Relaxed surfaces of Ga2Se2S2Al (Pnnm)

Miller indices refer to the conventional cell with roughly a = 5.5 Å, b = 34.2 Å, c = 3.7 Å. A slab's termination, or an adsorbate's site, needn't be the most stable one. Unless it was free, the lattice is the bulk crystal's, which may come from another functional.

A (010) slab (4 Al, 8 Ga, 8 S and 8 Se atoms), relaxed in r2SCAN+rVV10 with the first 19 atoms held:
28
Lattice="3.7592 0 0 0 5.3753 0 0 0 44.4419" pbc="T T F"
S 0 0.835 12.565
Al 1.88 2.181 12.65
S 1.88 3.501 14.379
Ga 1.88 2.232 16.179
Se 0 0.697 16.38
Se 1.88 3.43 18.274
Ga 0 4.955 18.593
Ga 0 0.421 20.954
Se 1.88 1.945 21.274
Se 0 4.679 23.168
Ga 1.88 3.143 23.369
S 1.88 1.875 25.169
Al 1.88 3.194 26.898
S 0 4.54 26.983
Al 0 0.506 28.847
S 1.88 1.853 28.763
S 0 4.562 30.577
Ga 0 0.455 32.377
Se 1.88 1.991 32.578
Se 1.88 3.563 6.386
Ga 0 4.506 7.381
S 0 0.722 8.897
Al 0 4.877 10.697
S 1.88 3.517 10.783
Se 0 4.676 34.554
Ga 1.88 3.1 34.749
Ga 1.88 1.944 36.894
Se 0 1.374 38.166

A (031) slab (12 Al, 24 Ga, 24 S and 24 Se atoms), relaxed in r2SCAN+rVV10 with the first 28 atoms held:
84
Lattice="5.3753 0 0 0 34.3025 0 0 0 23.6041" pbc="T T F"
Se 0.742 15.478 10.52
Se 1.945 32.63 10.52
S 4.54 4.337 10.622
S 3.523 21.488 10.622
Se 1.991 10.238 10.686
Se 0.697 27.389 10.686
Ga 3.143 0.306 11.209
Al 0.506 6.097 11.235
Ga 4.92 17.457 11.209
Al 2.181 23.249 11.235
Ga 3.108 12.329 11.414
Ga 4.955 29.48 11.414
S 1.875 2.005 11.801
S 4.562 7.731 11.804
S 0.813 19.156 11.801
S 3.501 24.882 11.804
Ga 2.267 14.558 12.19
Ga 0.421 31.71 12.19
Al 3.194 3.638 12.369
Ga 0.455 9.43 12.395
Al 4.869 20.79 12.369
Ga 2.232 26.582 12.395
Se 3.384 16.649 12.918
Se 4.679 33.8 12.918
S 1.853 5.399 12.982
S 0.835 22.551 12.982
Se 4.633 11.409 13.084
Se 3.43 28.56 13.084
Se 0.838 16.687 6.761
Se 1.85 33.838 6.761
Se 1.776 11.984 6.921
Se 0.912 29.136 6.921
S 4.481 5.624 7.141
S 3.582 22.775 7.141
S 4.835 9.188 7.754
S 3.228 26.339 7.754
Ga 2.768 1.288 7.948
Ga 5.295 18.439 7.948
S 1.863 3.256 8.017
S 0.824 20.407 8.017
Al 0.169 7.207 8.144
Ga 2.923 13.58 8.15
Al 2.518 24.358 8.144
Ga 5.14 30.731 8.15
Ga 2.217 15.908 8.556
Ga 0.47 33.06 8.556
Ga 0.683 10.801 8.682
Ga 2.004 27.953 8.682
Al 3.234 4.829 8.766
Al 4.829 21.98 8.766
Se 4.656 0.818 9.35
Se 3.407 17.969 9.35
S 1.887 6.647 9.512
Se 4.644 12.633 9.549
S 0.801 23.798 9.512
Se 3.419 29.785 9.549
S 4.574 3.089 14.092
Se 0.731 14.254 14.056
S 3.488 20.24 14.092
Se 1.957 31.405 14.056
Se 1.969 8.918 14.254
Se 0.719 26.069 14.254
Al 0.546 4.907 14.838
Al 2.142 22.058 14.838
Ga 4.692 16.086 14.922
Ga 3.371 33.237 14.922
Ga 3.158 10.979 15.048
Ga 4.905 28.13 15.048
Al 2.857 2.529 15.46
Ga 2.453 13.307 15.454
Al 5.206 19.68 15.46
Ga 0.235 30.458 15.454
S 4.551 6.48 15.587
S 3.512 23.631 15.587
Ga 0.081 8.448 15.656
Ga 2.607 25.599 15.656
S 2.148 0.548 15.85
S 0.54 17.699 15.85
S 1.793 4.112 16.463
S 0.894 21.263 16.463
Se 3.599 14.903 16.683
Se 4.464 32.054 16.683
Se 4.537 10.2 16.843
Se 3.526 27.351 16.843

A (010) slab (4 Al, 8 Ga, 8 S and 8 Se atoms), relaxed in r2SCAN+rVV10:
28
Lattice="3.7592 0 0 0 5.3753 0 0 0 43.9749" pbc="T T F"
Se 0 0.513 7.165
Ga 1.88 2.159 7.197
Se 1.88 3.262 9.429
Ga 0 4.809 9.36
S 0 0.79 11.111
Al 0 4.889 12.878
S 1.88 3.543 13.001
S 0 0.852 14.749
Al 1.88 2.199 14.862
S 1.88 3.509 16.599
Ga 1.88 2.239 18.396
Se 0 0.705 18.596
Se 1.88 3.437 20.488
Ga 0 4.959 20.806
Ga 0 0.416 23.169
Se 1.88 1.939 23.486
Se 0 4.67 25.379
Ga 1.88 3.136 25.579
S 1.88 1.866 27.376
Al 1.88 3.177 29.113
S 0 4.523 29.226
S 1.88 1.832 30.974
Al 0 0.486 31.097
S 0 4.585 32.864
Se 1.88 2.113 34.546
Ga 0 0.567 34.615
Ga 1.88 3.217 36.778
Se 0 4.862 36.81

A (010) slab (8 Al, 16 Ga, 16 S and 16 Se atoms), relaxed in r2SCAN+rVV10 with the first 30 atoms held:
56
Lattice="3.7592 0 0 0 5.3753 0 0 0 76.8376" pbc="T T F"
Se 1.88 1.945 21.274
Se 0 4.679 23.168
Ga 1.88 3.143 23.369
S 1.88 1.875 25.169
Al 1.88 3.194 26.898
S 0 4.54 26.983
Al 0 0.506 28.847
S 1.88 1.853 28.763
S 0 4.562 30.577
Ga 0 0.455 32.377
Se 1.88 1.991 32.578
Se 0 4.633 34.471
Ga 1.88 3.108 34.791
Ga 1.88 2.267 37.152
Se 0 0.742 37.472
Se 1.88 3.384 39.366
Ga 0 4.92 39.567
S 0 0.813 41.366
Al 0 4.869 43.096
S 1.88 3.523 43.181
S 0 0.835 44.96
Al 1.88 2.181 45.045
S 1.88 3.501 46.775
Ga 1.88 2.232 48.574
Se 0 0.697 48.775
Se 1.88 3.43 50.669
Ga 0 4.955 50.989
Ga 0 0.421 53.35
Se 1.88 1.945 53.67
Se 0 4.679 55.563
Se 1.88 3.578 6.378
Ga 0 4.517 7.376
S 0 0.732 8.894
Al 0 4.887 10.694
S 1.88 3.527 10.784
S 0 0.844 12.562
Al 1.88 2.194 12.652
S 1.88 3.511 14.386
Ga 1.88 2.244 16.185
Se 0 0.711 16.386
Se 1.88 3.444 18.277
Ga 0 4.966 18.595
Ga 0 0.422 20.957
Ga 1.88 3.144 55.762
S 1.88 1.874 57.559
Al 1.88 3.189 59.295
S 0 4.536 59.398
S 1.88 1.846 61.157
Al 0 0.499 61.267
S 0 4.582 63.022
Ga 0 0.521 64.799
Se 1.88 2.072 64.787
Se 0 4.735 66.937
Ga 1.88 3.129 66.984
Ga 1.88 2.01 69.15
Se 0 1.518 70.453
